Relaxed structures from a DFT study of these cases:
- interstitial N in Cu (Fm-3m)
- a neutral Cu vacancy in Cu (Fm-3m)
- N trapped at a vacancy in Cu (Fm-3m)
- N migration by the interstitial mechanism in Cu (Fm-3m)

They can include metastable forms, forms that only their symmetry keeps from distorting, and reference structures, such as a clean host or a free molecule. Many lattices were held, and may come from another functional. Learned potentials proposed many of the starting structures, and made any amorphous part.

A supercell (108 Cu and 1 N atoms), relaxed in r2SCAN:
109
Lattice="0 0 10.7382 10.7382 0 0 0 10.7382 0" pbc="T T T"
N 1.791 1.79 1.791
Cu 3.713 1.792 1.792
Cu 7.162 1.79 1.791
Cu 10.609 1.792 1.793
Cu 5.397 3.601 1.791
Cu 8.924 3.601 1.791
Cu 1.791 3.711 1.793
Cu 3.6 5.396 1.791
Cu 7.16 5.381 1.789
Cu 10.714 5.396 1.791
Cu 1.79 7.161 1.79
Cu 5.381 7.161 1.789
Cu 8.937 7.161 1.789
Cu 3.601 8.925 1.791
Cu 7.161 8.938 1.79
Cu 10.716 8.925 1.791
Cu 1.793 10.608 1.793
Cu 5.396 10.714 1.791
Cu 8.926 10.715 1.791
Cu 5.398 1.79 3.602
Cu 8.925 1.79 3.601
Cu 3.607 3.606 3.608
Cu 7.16 3.592 3.593
Cu 10.711 3.607 3.608
Cu 1.79 5.397 3.602
Cu 5.381 5.381 3.586
Cu 8.937 5.381 3.585
Cu 3.592 7.16 3.592
Cu 7.16 7.161 3.583
Cu 10.721 7.16 3.592
Cu 1.791 8.924 3.601
Cu 5.381 8.937 3.585
Cu 8.938 8.938 3.585
Cu 3.608 10.711 3.608
Cu 7.161 10.721 3.593
Cu 10.711 10.711 3.608
Cu 1.791 1.791 3.712
Cu 3.601 1.79 5.398
Cu 7.161 1.788 5.382
Cu 10.715 1.79 5.396
Cu 1.79 3.601 5.397
Cu 5.381 3.585 5.382
Cu 8.937 3.584 5.381
Cu 3.585 5.381 5.382
Cu 7.159 5.377 5.378
Cu 10.728 5.381 5.382
Cu 1.788 7.161 5.382
Cu 5.377 7.16 5.378
Cu 8.939 7.16 5.378
Cu 3.584 8.937 5.381
Cu 7.16 8.939 5.378
Cu 10.728 8.937 5.382
Cu 1.791 10.715 5.396
Cu 5.381 10.728 5.382
Cu 8.938 10.728 5.381
Cu 1.79 1.79 7.162
Cu 5.381 1.789 7.162
Cu 8.938 1.789 7.161
Cu 3.591 3.592 7.162
Cu 7.16 3.583 7.161
Cu 10.721 3.591 7.161
Cu 1.788 5.381 7.161
Cu 5.377 5.377 7.161
Cu 8.939 5.377 7.161
Cu 3.582 7.161 7.162
Cu 7.16 7.16 7.16
Cu 10.729 7.161 7.161
Cu 1.789 8.938 7.162
Cu 5.377 8.939 7.161
Cu 8.94 8.94 7.161
Cu 3.591 10.721 7.162
Cu 7.161 10.729 7.161
Cu 10.722 10.722 7.161
Cu 3.6 1.79 8.926
Cu 7.161 1.789 8.938
Cu 10.715 1.791 8.926
Cu 1.789 3.6 8.925
Cu 5.38 3.584 8.938
Cu 8.937 3.584 8.938
Cu 3.584 5.381 8.938
Cu 7.16 5.378 8.939
Cu 10.727 5.381 8.938
Cu 1.788 7.161 8.938
Cu 5.377 7.16 8.94
Cu 8.939 7.161 8.94
Cu 3.584 8.938 8.939
Cu 7.16 8.94 8.94
Cu 10.729 8.939 8.939
Cu 1.79 10.716 8.927
Cu 5.381 10.728 8.938
Cu 8.939 10.729 8.939
Cu 1.791 1.793 10.61
Cu 5.396 1.79 10.716
Cu 8.926 1.79 10.716
Cu 3.607 3.608 10.713
Cu 7.16 3.592 10.722
Cu 10.712 3.608 10.712
Cu 1.789 5.395 10.716
Cu 5.381 5.381 10.729
Cu 8.937 5.381 10.729
Cu 3.591 7.16 10.722
Cu 7.16 7.161 10.73
Cu 10.721 7.16 10.722
Cu 1.79 8.926 10.716
Cu 5.381 8.938 10.729
Cu 8.938 8.938 10.729
Cu 3.608 10.71 10.712
Cu 7.161 10.722 10.722
Cu 10.711 10.711 10.711

A supercell (107 Cu and 1 N atoms), relaxed in r2SCAN:
108
Lattice="0 0 10.7382 10.7382 0 0 0 10.7382 0" pbc="T T T"
Cu 3.567 -0.001 0.001
Cu 7.125 -0.001 0.002
Cu 1.779 1.779 0.001
Cu 5.364 1.792 0.001
Cu 8.987 1.884 0
Cu 0.026 3.596 0
Cu 3.577 3.576 0.001
Cu 7.151 3.592 0.001
Cu 1.804 5.368 0
Cu 5.358 5.368 0.001
Cu 8.952 5.368 0
Cu 0.027 7.138 0
Cu 7.15 7.143 0.001
Cu 3.578 7.161 0
Cu 8.985 8.846 0.001
Cu 5.364 8.945 0
Cu 1.78 8.957 0
N 9.108 10.734 0
Cu 1.779 -0.001 1.78
Cu 5.363 0 1.794
Cu 0.027 1.807 1.809
Cu 3.567 1.791 1.792
Cu 7.15 1.805 1.807
Cu 1.795 3.578 1.792
Cu 5.359 3.577 1.792
Cu 8.951 3.595 1.802
Cu 0.017 5.368 1.802
Cu 3.576 5.368 1.792
Cu 7.146 5.368 1.799
Cu 8.95 7.139 1.803
Cu 1.796 7.159 1.791
Cu 5.358 7.16 1.792
Cu 0.026 8.931 1.805
Cu 3.568 8.947 1.792
Cu 7.151 8.932 1.807
Cu 8.987 0.001 1.89
Cu 0.027 -0.001 3.599
Cu 3.577 0 3.577
Cu 7.15 -0.001 3.594
Cu 1.796 1.791 3.579
Cu 5.358 1.791 3.579
Cu 8.951 1.802 3.599
Cu 0.005 3.588 3.589
Cu 3.576 3.58 3.58
Cu 7.154 3.582 3.584
Cu 1.798 5.369 3.582
Cu 5.36 5.369 3.582
Cu 8.946 5.368 3.584
Cu 0.005 7.149 3.588
Cu 3.576 7.159 3.58
Cu 7.154 7.155 3.583
Cu 1.795 8.947 3.578
Cu 5.358 8.947 3.578
Cu 8.951 8.935 3.596
Cu 1.804 -0.001 5.37
Cu 5.358 0 5.37
Cu 8.952 -0.001 5.37
Cu 0.017 1.801 5.371
Cu 3.577 1.792 5.37
Cu 7.145 1.799 5.37
Cu 1.798 3.582 5.37
Cu 5.36 3.582 5.37
Cu 8.946 3.583 5.371
Cu 0.004 5.368 5.37
Cu 3.579 5.369 5.37
Cu 7.15 5.368 5.37
Cu 1.798 7.156 5.369
Cu 5.36 7.157 5.369
Cu 8.946 7.154 5.369
Cu 0.017 8.936 5.37
Cu 3.576 8.947 5.369
Cu 7.146 8.94 5.369
Cu 7.15 0 7.145
Cu 8.95 1.802 7.143
Cu 8.951 8.935 7.142
Cu 0.027 10.737 7.141
Cu 3.578 -0.001 7.162
Cu 1.796 1.791 7.16
Cu 5.358 1.791 7.162
Cu 0.005 3.587 7.151
Cu 3.576 3.579 7.159
Cu 7.154 3.582 7.157
Cu 1.799 5.369 7.157
Cu 5.36 5.369 7.157
Cu 8.946 5.368 7.155
Cu 0.005 7.149 7.15
Cu 3.577 7.158 7.159
Cu 7.154 7.155 7.155
Cu 1.796 8.946 7.16
Cu 5.359 8.947 7.16
Cu 8.984 10.737 8.85
Cu 5.364 -0.001 8.946
Cu 0.027 1.804 8.932
Cu 3.567 1.791 8.948
Cu 7.15 1.806 8.934
Cu 1.795 3.577 8.947
Cu 5.358 3.578 8.948
Cu 8.951 3.595 8.938
Cu 0.017 5.368 8.937
Cu 3.576 5.368 8.947
Cu 7.146 5.368 8.94
Cu 8.95 7.14 8.935
Cu 1.797 7.159 8.947
Cu 5.359 7.16 8.947
Cu 0.026 8.929 8.931
Cu 3.569 8.946 8.947
Cu 7.151 8.931 8.932
Cu 1.78 10.737 8.959
